Relaxed structures from a DFT study of interstitial N at the basal ⟨a⟩ edge dislocation in Co (P63/mmc)

They can include metastable forms and reference structures, such as a clean host or a free molecule. Learned potentials proposed many of the starting structures, and made any amorphous part.

The defect in the dipole's cell (Co744N, net moment 1232.4 μB), relaxed in RPBE with the first 494 atoms held:
745
Lattice="39.1538 0 0 0.0682 24.4975 2.1788 0 0 8.7151" pbc="T T T"
Co 9.427 5.296 0.511
Co 12.111 5.293 0.528
Co 4.012 5.225 0.642
Co 6.728 5.303 0.561
Co 14.832 5.261 0.603
Co 19.924 0.987 0.742
Co 1.569 1.085 0.725
Co 17.309 1.12 0.718
Co 4.181 1.202 0.7
Co 14.694 1.227 0.691
Co 6.795 1.272 0.68
Co 9.428 1.291 0.673
Co 12.07 1.279 0.676
Co 25.227 4.828 0.71
Co 27.77 4.785 0.712
Co 30.311 4.782 0.713
Co 32.853 4.818 0.712
Co 22.678 4.904 0.705
Co 35.397 4.888 0.71
Co 20.113 5.01 0.694
Co 37.952 4.985 0.704
Co 1.378 5.101 0.686
Co 17.511 5.135 0.667
Co 22.529 0.862 0.76
Co 5.88 9.446 0.857
Co 10.704 9.447 0.927
Co 8.297 9.457 0.914
Co 13.114 9.45 0.887
Co 8.098 3.301 1.234
Co 10.758 3.294 1.22
Co 2.815 3.167 1.345
Co 16.056 3.208 1.316
Co 5.452 3.277 1.287
Co 13.414 3.287 1.257
Co 23.881 2.838 1.432
Co 26.457 2.773 1.443
Co 21.295 2.939 1.408
Co 36.756 2.914 1.421
Co 0.197 3.033 1.391
Co 18.688 3.068 1.37
Co 26.546 6.84 1.409
Co 29.05 6.818 1.407
Co 31.555 6.834 1.409
Co 24.046 6.899 1.417
Co 34.058 6.886 1.416
Co 21.556 6.989 1.432
Co 36.555 6.968 1.428
Co 39.034 7.077 1.449
Co 24.162 10.996 1.392
Co 21.711 11.099 1.433
Co 21.816 15.221 1.413
Co 19.091 7.109 1.463
Co 2.326 7.209 1.496
Co 16.668 7.256 1.538
Co 19.27 11.233 1.478
Co 38.873 11.199 1.466
Co 2.159 11.333 1.507
Co 16.831 11.371 1.524
Co 19.377 15.364 1.459
Co 4.541 15.55 1.504
Co 16.923 15.485 1.489
Co 7.018 15.61 1.521
Co 9.498 15.634 1.53
Co 11.977 15.621 1.527
Co 14.454 15.571 1.511
Co 4.726 7.351 1.606
Co 4.603 11.448 1.552
Co 7.053 11.51 1.598
Co 9.497 11.519 1.625
Co 11.937 11.513 1.614
Co 14.385 11.471 1.573
Co 7.105 7.394 1.748
Co 14.284 7.38 1.679
Co 9.499 7.357 1.81
Co 11.901 7.366 1.789
Co 8.084 5.301 2.708
Co 10.768 5.293 2.689
Co 13.466 5.29 2.739
Co 2.685 5.163 2.847
Co 16.184 5.202 2.819
Co 5.364 5.279 2.782
Co 24.104 8.946 2.848
Co 26.58 8.887 2.831
Co 21.736 13.16 2.842
Co 23.828 0.813 2.948
Co 21.228 0.921 2.93
Co 0.264 1.021 2.915
Co 2.875 1.147 2.892
Co 18.617 1.054 2.909
Co 5.487 1.244 2.867
Co 16.001 1.18 2.883
Co 8.109 1.286 2.854
Co 10.75 1.288 2.852
Co 13.384 1.26 2.861
Co 26.499 4.802 2.89
Co 29.041 4.779 2.891
Co 31.582 4.795 2.891
Co 34.124 4.849 2.89
Co 23.953 4.862 2.887
Co 36.673 4.933 2.886
Co 0.084 5.042 2.875
Co 21.398 4.954 2.88
Co 18.818 5.07 2.862
Co 21.639 9.041 2.872
Co 36.488 9.019 2.867
Co 38.945 9.135 2.894
Co 19.189 9.169 2.905
Co 2.234 9.27 2.934
Co 19.297 13.301 2.887
Co 2.138 13.397 2.919
Co 16.854 13.429 2.932
Co 19.474 17.422 2.902
Co 17 17.535 2.927
Co 4.494 17.596 2.936
Co 14.507 17.618 2.94
Co 6.996 17.656 2.944
Co 9.501 17.681 2.947
Co 12.005 17.668 2.946
Co 17.234 21.588 2.938
Co 4.356 21.657 2.92
Co 6.929 21.723 2.91
Co 12.077 21.736 2.91
Co 14.652 21.68 2.919
Co 9.502 21.751 2.907
Co 16.754 9.315 2.956
Co 4.665 9.403 2.997
Co 14.325 9.43 3.032
Co 4.591 13.5 2.958
Co 14.402 13.522 2.971
Co 7.047 13.562 2.987
Co 9.499 13.581 2.998
Co 11.949 13.57 2.994
Co 19.834 21.465 2.972
Co 9.501 9.449 3.107
Co 7.091 9.462 3.068
Co 11.908 9.45 3.091
Co 6.774 3.299 3.437
Co 9.428 3.297 3.399
Co 12.088 3.293 3.412
Co 1.503 3.099 3.549
Co 17.375 3.14 3.523
Co 4.133 3.23 3.496
Co 14.736 3.26 3.465
Co 25.169 2.801 3.617
Co 22.59 2.884 3.6
Co 19.995 3.001 3.57
Co 38.051 2.971 3.586
Co 27.798 6.824 3.586
Co 30.302 6.821 3.586
Co 22.799 6.94 3.602
Co 25.295 6.865 3.591
Co 32.807 6.855 3.591
Co 35.308 6.923 3.6
Co 20.319 7.046 3.622
Co 37.798 7.02 3.615
Co 1.109 7.141 3.646
Co 22.936 11.042 3.591
Co 20.49 11.164 3.634
Co 20.598 15.294 3.617
Co 3.142 19.59 3.646
Co 15.861 19.616 3.647
Co 5.689 19.667 3.643
Co 8.231 19.712 3.642
Co 10.772 19.718 3.642
Co 13.314 19.685 3.644
Co 21.213 23.411 3.63
Co 18.601 23.545 3.607
Co 3.012 23.633 3.595
Co 5.606 23.722 3.579
Co 13.402 23.739 3.573
Co 15.998 23.662 3.589
Co 8.2 23.768 3.565
Co 10.802 23.773 3.561
Co 17.873 7.18 3.671
Co 3.531 7.281 3.721
Co 0.939 11.266 3.665
Co 18.051 11.304 3.68
Co 3.38 11.396 3.708
Co 15.61 11.429 3.727
Co 18.152 15.428 3.654
Co 3.305 15.506 3.672
Co 15.69 15.533 3.68
Co 5.779 15.585 3.692
Co 8.258 15.627 3.706
Co 10.738 15.632 3.709
Co 13.216 15.601 3.699
Co 21.01 19.397 3.677
Co 18.421 19.517 3.656
Co 15.473 7.331 3.782
Co 5.828 11.487 3.755
Co 8.277 11.519 3.794
Co 10.717 11.517 3.803
Co 13.16 11.499 3.775
Co 5.916 7.396 3.861
Co 13.095 7.382 3.925
Co 8.299 7.373 3.97
Co 10.701 7.354 3.988
Co 6.728 5.302 4.919
Co 9.427 5.296 4.868
Co 12.111 5.294 4.886
Co 14.694 1.227 5.049
Co 6.795 1.272 5.037
Co 9.428 1.291 5.031
Co 12.07 1.279 5.034
Co 1.378 5.101 5.043
Co 17.511 5.135 5.024
Co 4.011 5.226 4.999
Co 14.831 5.261 4.96
Co 25.342 8.911 5.017
Co 27.82 8.871 5.004
Co 22.87 8.989 5.038
Co 22.956 13.097 4.997
Co 20.517 13.23 5.044
Co 22.529 0.862 5.118
Co 19.924 0.987 5.099
Co 1.569 1.085 5.083
Co 17.309 1.12 5.075
Co 4.181 1.202 5.058
Co 25.227 4.828 5.067
Co 27.77 4.785 5.07
Co 30.311 4.782 5.07
Co 32.853 4.818 5.07
Co 22.678 4.904 5.063
Co 35.397 4.888 5.068
Co 20.113 5.01 5.052
Co 37.952 4.985 5.061
Co 20.412 9.102 5.065
Co 37.719 9.074 5.058
Co 1.014 9.201 5.09
Co 17.97 9.241 5.106
Co 3.45 9.34 5.14
Co 18.077 13.368 5.088
Co 3.363 13.453 5.117
Co 15.628 13.481 5.131
Co 20.697 17.355 5.057
Co 18.241 17.482 5.096
Co 3.245 17.555 5.109
Co 5.744 17.63 5.119
Co 13.257 17.647 5.123
Co 15.755 17.58 5.113
Co 8.248 17.673 5.125
Co 10.753 17.679 5.126
Co 18.531 21.53 5.132
Co 3.067 21.612 5.108
Co 15.941 21.639 5.106
Co 5.642 21.695 5.093
Co 8.215 21.742 5.087
Co 10.789 21.749 5.087
Co 13.364 21.713 5.092
Co 5.88 9.446 5.214
Co 15.539 9.382 5.171
Co 13.114 9.45 5.245
Co 5.819 13.536 5.153
Co 8.274 13.576 5.174
Co 10.724 13.579 5.176
Co 13.175 13.552 5.164
Co 21.144 21.395 5.174
Co 10.704 9.447 5.285
Co 8.297 9.457 5.272
Co 5.452 3.278 5.645
Co 8.099 3.301 5.591
Co 10.759 3.294 5.577
Co 13.414 3.287 5.615
Co 0.197 3.033 5.748
Co 18.688 3.068 5.727
Co 2.815 3.167 5.703
Co 16.056 3.208 5.674
Co 24.162 10.996 5.749
Co 6.902 23.75 5.75
Co 9.5 23.775 5.739
Co 12.103 23.761 5.744
Co 23.881 2.838 5.789
Co 26.457 2.773 5.801
Co 21.295 2.939 5.766
Co 36.756 2.914 5.778
Co 26.546 6.84 5.767
Co 29.05 6.818 5.765
Co 31.555 6.834 5.767
Co 24.046 6.899 5.774
Co 34.058 6.886 5.774
Co 21.556 6.989 5.789
Co 36.555 6.968 5.786
Co 19.091 7.109 5.82
Co 39.034 7.077 5.806
Co 21.711 11.099 5.791
Co 19.27 11.233 5.835
Co 38.873 11.199 5.823
Co 21.816 15.221 5.771
Co 19.377 15.364 5.816
Co 16.923 15.485 5.847
Co 19.71 19.459 5.843
Co 4.416 19.633 5.823
Co 17.138 19.57 5.829
Co 6.96 19.694 5.821
Co 9.501 19.72 5.82
Co 12.043 19.706 5.822
Co 14.587 19.655 5.824
Co 22.522 23.348 5.822
Co 19.906 23.478 5.797
Co 1.712 23.575 5.783
Co 17.298 23.608 5.777
Co 4.309 23.683 5.766
Co 14.7 23.706 5.76
Co 2.326 7.209 5.854
Co 16.668 7.256 5.895
Co 2.159 11.333 5.865
Co 4.603 11.448 5.91
Co 16.831 11.371 5.882
Co 14.385 11.471 5.93
Co 4.541 15.55 5.861
Co 7.018 15.61 5.879
Co 9.498 15.634 5.888
Co 11.977 15.621 5.884
Co 14.454 15.571 5.869
Co 4.726 7.352 5.964
Co 14.284 7.38 6.036
Co 7.053 11.51 5.956
Co 9.497 11.519 5.982
Co 11.937 11.513 5.972
Co 7.105 7.393 6.106
Co 11.901 7.366 6.147
Co 9.498 7.357 6.167
Co 10.768 5.293 7.047
Co 5.364 5.28 7.14
Co 8.084 5.301 7.065
Co 13.467 5.29 7.097
Co 2.875 1.147 7.249
Co 5.487 1.244 7.225
Co 16.001 1.18 7.24
Co 8.109 1.286 7.211
Co 10.75 1.288 7.21
Co 13.385 1.26 7.218
Co 26.499 4.802 7.247
Co 29.041 4.779 7.249
Co 31.582 4.795 7.249
Co 34.124 4.849 7.248
Co 23.953 4.862 7.244
Co 36.673 4.933 7.244
Co 0.084 5.042 7.233
Co 21.398 4.954 7.237
Co 18.818 5.07 7.22
Co 2.685 5.163 7.205
Co 16.184 5.202 7.176
Co 24.104 8.946 7.205
Co 26.58 8.887 7.188
Co 21.639 9.041 7.229
Co 36.488 9.019 7.225
Co 21.736 13.16 7.199
Co 19.297 13.3 7.245
Co 23.828 0.813 7.305
Co 21.228 0.921 7.288
Co 0.264 1.021 7.273
Co 18.617 1.054 7.266
Co 38.945 9.135 7.252
Co 19.189 9.169 7.262
Co 2.234 9.27 7.291
Co 16.754 9.314 7.314
Co 2.138 13.397 7.276
Co 16.854 13.429 7.289
Co 4.591 13.5 7.315
Co 14.402 13.522 7.328
Co 7.047 13.562 7.345
Co 19.474 17.422 7.259
Co 17.001 17.535 7.285
Co 4.494 17.596 7.293
Co 14.507 17.618 7.297
Co 6.996 17.656 7.302
Co 9.501 17.681 7.305
Co 12.005 17.668 7.304
Co 19.834 21.465 7.33
Co 17.234 21.588 7.296
Co 4.356 21.658 7.278
Co 6.929 21.723 7.268
Co 12.077 21.736 7.267
Co 14.652 21.68 7.276
Co 9.502 21.751 7.265
Co 4.665 9.403 7.354
Co 14.325 9.43 7.389
Co 7.091 9.461 7.426
Co 11.908 9.45 7.449
Co 9.499 13.581 7.356
Co 11.949 13.57 7.351
Co 9.501 9.449 7.464
Co 6.773 3.299 7.794
Co 9.428 3.296 7.756
Co 12.088 3.293 7.769
Co 14.736 3.26 7.823
Co 19.995 3.001 7.927
Co 38.051 2.971 7.944
Co 1.503 3.099 7.906
Co 17.375 3.14 7.881
Co 4.133 3.23 7.853
Co 27.798 6.824 7.944
Co 30.302 6.821 7.944
Co 25.295 6.865 7.948
Co 32.807 6.855 7.948
Co 22.936 11.042 7.948
Co 5.605 23.722 7.937
Co 13.402 23.739 7.93
Co 15.998 23.662 7.947
Co 8.2 23.768 7.922
Co 10.802 23.773 7.919
Co 25.169 2.801 7.975
Co 22.59 2.884 7.958
Co 22.799 6.94 7.959
Co 35.308 6.923 7.958
Co 20.319 7.046 7.98
Co 37.798 7.02 7.973
Co 1.109 7.141 8.003
Co 17.873 7.18 8.028
Co 20.49 11.164 7.992
Co 0.939 11.266 8.022
Co 18.051 11.304 8.037
Co 20.598 15.294 7.975
Co 18.152 15.428 8.011
Co 3.305 15.506 8.03
Co 15.69 15.532 8.037
Co 5.779 15.585 8.049
Co 21.01 19.397 8.035
Co 18.421 19.517 8.013
Co 3.142 19.59 8.003
Co 15.861 19.616 8.005
Co 5.689 19.667 8
Co 8.231 19.712 7.999
Co 10.772 19.718 8
Co 13.314 19.685 8.001
Co 21.214 23.411 7.987
Co 18.601 23.545 7.965
Co 3.012 23.633 7.953
Co 3.531 7.281 8.078
Co 15.473 7.33 8.139
Co 3.38 11.396 8.066
Co 15.61 11.429 8.085
Co 5.828 11.487 8.112
Co 13.16 11.5 8.132
Co 8.258 15.627 8.063
Co 10.738 15.632 8.067
Co 13.216 15.601 8.056
Co 5.916 7.397 8.218
Co 8.276 11.519 8.152
Co 10.717 11.517 8.16
Co 8.298 7.372 8.327
Co 10.701 7.354 8.346
Co 13.095 7.382 8.282
Co 25.342 8.911 9.374
Co 27.82 8.871 9.362
Co 22.87 8.989 9.395
Co 20.412 9.102 9.423
Co 37.719 9.074 9.416
Co 1.014 9.201 9.448
Co 22.956 13.097 9.354
Co 20.517 13.23 9.401
Co 18.077 13.368 9.446
Co 20.697 17.355 9.415
Co 5.642 21.695 9.45
Co 8.215 21.742 9.444
Co 10.789 21.749 9.444
Co 13.364 21.713 9.449
Co 17.97 9.241 9.464
Co 3.45 9.34 9.498
Co 15.539 9.382 9.529
Co 3.363 13.453 9.475
Co 5.819 13.536 9.511
Co 15.628 13.481 9.489
Co 8.274 13.576 9.531
Co 10.724 13.579 9.534
Co 13.175 13.551 9.521
Co 18.241 17.482 9.453
Co 3.245 17.555 9.466
Co 5.744 17.63 9.477
Co 13.257 17.647 9.48
Co 15.755 17.58 9.471
Co 8.248 17.673 9.482
Co 10.753 17.679 9.484
Co 21.144 21.395 9.532
Co 18.531 21.53 9.49
Co 3.066 21.612 9.465
Co 15.941 21.639 9.463
Co 1.712 23.575 10.14
Co 17.298 23.608 10.134
Co 4.309 23.683 10.124
Co 6.902 23.75 10.108
Co 14.7 23.706 10.117
Co 9.5 23.776 10.097
Co 12.103 23.761 10.102
Co 19.71 19.459 10.2
Co 4.416 19.632 10.18
Co 17.138 19.57 10.187
Co 6.96 19.694 10.178
Co 9.501 19.72 10.178
Co 12.043 19.706 10.179
Co 14.587 19.655 10.181
Co 22.522 23.348 10.18
Co 19.906 23.478 10.154
Co 38.114 0.955 0.747
Co 27.719 0.738 0.793
Co 30.323 0.732 0.797
Co 25.122 0.777 0.777
Co 32.92 0.764 0.783
Co 35.513 0.84 0.765
Co 24.247 15.088 1.346
Co 29.031 2.751 1.447
Co 31.605 2.767 1.446
Co 34.177 2.823 1.439
Co 26.616 10.937 1.364
Co 29.066 10.917 1.355
Co 31.517 10.93 1.358
Co 33.974 10.972 1.384
Co 36.428 11.068 1.423
Co 36.347 15.185 1.399
Co 38.782 15.329 1.45
Co 2.076 15.453 1.481
Co 30.237 19.274 1.723
Co 26.669 17.117 2.594
Co 29.046 17.123 2.566
Co 31.492 17.111 2.595
Co 26.629 12.988 2.749
Co 29.073 12.987 2.726
Co 31.516 12.976 2.744
Co 24.295 17.136 2.725
Co 33.914 17.078 2.698
Co 29.058 8.864 2.823
Co 31.538 8.878 2.828
Co 34.017 8.928 2.845
Co 24.18 13.046 2.794
Co 33.966 13.019 2.784
Co 36.414 13.124 2.828
Co 36.277 17.247 2.824
Co 21.907 17.28 2.845
Co 36.814 0.894 2.935
Co 38.852 13.265 2.876
Co 38.698 17.39 2.893
Co 2.006 17.507 2.921
Co 1.773 21.559 2.941
Co 29.02 0.73 2.975
Co 31.622 0.741 2.97
Co 26.419 0.751 2.964
Co 34.218 0.797 2.951
Co 22.455 21.326 3.019
Co 35.693 21.293 3.029
Co 38.324 21.432 2.976
Co 25.09 21.224 3.074
Co 27.738 21.208 3.123
Co 30.391 21.224 3.149
Co 33.051 21.2 3.092
Co 27.873 15.044 3.435
Co 30.287 15.051 3.421
Co 27.842 10.925 3.535
Co 30.29 10.917 3.532
Co 32.745 10.943 3.546
Co 32.703 15.041 3.466
Co 25.46 15.053 3.488
Co 35.137 15.106 3.547
Co 27.742 2.759 3.624
Co 30.318 2.754 3.626
Co 32.891 2.79 3.622
Co 35.466 2.864 3.61
Co 25.389 10.96 3.555
Co 35.202 11.016 3.581
Co 37.652 11.13 3.624
Co 23.03 15.148 3.562
Co 37.563 15.258 3.606
Co 0.85 15.395 3.646
Co 36.951 23.379 3.636
Co 0.409 23.511 3.614
Co 34.468 19.228 3.743
Co 23.651 19.266 3.73
Co 37.143 19.365 3.676
Co 0.583 19.488 3.655
Co 26.436 23.231 3.678
Co 29.068 23.218 3.684
Co 31.72 23.224 3.679
Co 23.824 23.295 3.657
Co 34.337 23.271 3.663
Co 26.363 19.205 3.809
Co 29.039 19.202 3.878
Co 31.715 19.223 3.885
Co 27.872 17.133 4.743
Co 30.283 17.139 4.727
Co 25.489 17.11 4.829
Co 32.689 17.112 4.779
Co 25.405 13.01 4.949
Co 27.851 12.98 4.913
Co 30.291 12.974 4.907
Co 32.741 12.99 4.939
Co 35.073 17.168 4.941
Co 30.298 8.866 5.002
Co 32.778 8.897 5.014
Co 35.255 8.967 5.034
Co 35.191 13.066 4.986
Co 37.632 13.195 5.031
Co 23.109 17.205 4.972
Co 37.475 17.321 5.044
Co 27.717 0.736 5.148
Co 25.121 0.778 5.134
Co 32.922 0.765 5.14
Co 35.516 0.84 5.121
Co 38.115 0.956 5.104
Co 0.918 13.332 5.076
Co 0.768 17.452 5.089
Co 0.475 21.498 5.135
Co 30.322 0.731 5.153
Co 34.375 21.237 5.238
Co 23.772 21.264 5.225
Co 37.015 21.364 5.177
Co 26.408 21.209 5.278
Co 29.063 21.208 5.32
Co 31.727 21.213 5.309
Co 26.67 15.042 5.636
Co 31.49 15.034 5.604
Co 29.081 15.055 5.598
Co 26.615 10.937 5.722
Co 29.066 10.917 5.711
Co 31.517 10.924 5.712
Co 33.973 10.972 5.739
Co 24.246 15.089 5.704
Co 33.911 15.068 5.676
Co 29.03 2.751 5.804
Co 31.605 2.766 5.804
Co 34.178 2.823 5.796
Co 36.427 11.07 5.781
Co 36.343 15.185 5.759
Co 38.78 15.329 5.807
Co 2.076 15.454 5.839
Co 38.446 19.428 5.841
Co 1.865 19.542 5.828
Co 25.13 23.256 5.848
Co 35.645 23.323 5.826
Co 38.258 23.446 5.803
Co 25.007 19.219 5.948
Co 22.319 19.33 5.877
Co 35.831 19.298 5.874
Co 27.751 23.222 5.858
Co 30.394 23.217 5.859
Co 33.033 23.245 5.852
Co 27.699 19.202 6.018
Co 30.39 19.203 6.037
Co 33.108 19.206 5.967
Co 29.083 17.15 6.905
Co 31.496 17.101 6.888
Co 26.683 17.113 6.955
Co 33.88 17.129 7.033
Co 26.63 12.991 7.107
Co 29.069 12.978 7.083
Co 31.51 12.972 7.094
Co 33.972 13.016 7.136
Co 24.302 17.138 7.08
Co 29.058 8.863 7.18
Co 31.537 8.877 7.185
Co 34.017 8.927 7.202
Co 24.18 13.046 7.152
Co 36.414 13.13 7.187
Co 38.851 13.265 7.233
Co 36.268 17.246 7.18
Co 21.909 17.28 7.202
Co 38.693 17.39 7.249
Co 29.017 0.732 7.33
Co 31.622 0.739 7.325
Co 26.418 0.754 7.321
Co 34.22 0.799 7.308
Co 36.814 0.896 7.292
Co 2.005 17.507 7.278
Co 38.326 21.433 7.333
Co 1.774 21.559 7.298
Co 25.087 21.226 7.432
Co 33.06 21.213 7.448
Co 22.455 21.326 7.376
Co 35.705 21.303 7.38
Co 27.719 21.219 7.472
Co 30.39 21.208 7.491
Co 30.288 15.049 7.772
Co 32.694 15.007 7.798
Co 25.461 15.053 7.846
Co 27.88 15.052 7.792
Co 27.842 10.923 7.894
Co 30.291 10.915 7.889
Co 32.744 10.941 7.901
Co 25.389 10.961 7.912
Co 35.2 11.013 7.938
Co 23.031 15.149 7.919
Co 35.121 15.121 7.901
Co 27.743 2.759 7.982
Co 30.317 2.753 7.984
Co 32.891 2.789 7.98
Co 35.466 2.865 7.968
Co 37.651 11.132 7.981
Co 37.558 15.259 7.964
Co 0.848 15.396 8.003
Co 37.149 19.366 8.036
Co 0.584 19.488 8.012
Co 26.435 23.237 8.036
Co 29.07 23.218 8.038
Co 31.716 23.225 8.03
Co 23.824 23.296 8.015
Co 34.342 23.274 8.021
Co 36.954 23.384 7.995
Co 0.41 23.511 7.971
Co 31.749 19.23 8.144
Co 23.65 19.266 8.086
Co 34.519 19.255 8.074
Co 26.354 19.204 8.166
Co 28.982 19.229 8.184
Co 32.76 16.975 9.126
Co 27.873 17.145 9.098
Co 30.262 17.107 9.07
Co 25.485 17.11 9.187
Co 25.405 13.011 9.308
Co 27.851 12.982 9.269
Co 30.289 12.977 9.26
Co 32.745 12.983 9.291
Co 35.197 13.062 9.338
Co 23.109 17.204 9.328
Co 35.088 17.182 9.3
Co 30.298 8.867 9.36
Co 32.778 8.9 9.372
Co 35.255 8.967 9.391
Co 37.635 13.196 9.389
Co 0.919 13.332 9.433
Co 37.483 17.322 9.402
Co 0.771 17.452 9.445
Co 37.013 21.363 9.536
Co 0.475 21.498 9.493
Co 26.409 21.209 9.638
Co 34.383 21.25 9.589
Co 23.772 21.264 9.582
Co 29.044 21.237 9.651
Co 31.723 21.26 9.657
N 31.622 18.265 9.763
Co 26.673 15.045 9.991
Co 31.495 15.001 9.976
Co 33.926 15.037 10.046
Co 29.083 15.056 9.955
Co 22.319 19.329 10.235
Co 35.821 19.302 10.242
Co 38.448 19.429 10.201
Co 1.866 19.543 10.186
Co 27.744 23.229 10.222
Co 30.387 23.224 10.22
Co 33.038 23.248 10.21
Co 25.128 23.256 10.206
Co 35.648 23.325 10.189
Co 38.259 23.445 10.161
Co 25.001 19.218 10.308
Co 33.182 19.215 10.32
Co 27.698 19.208 10.38
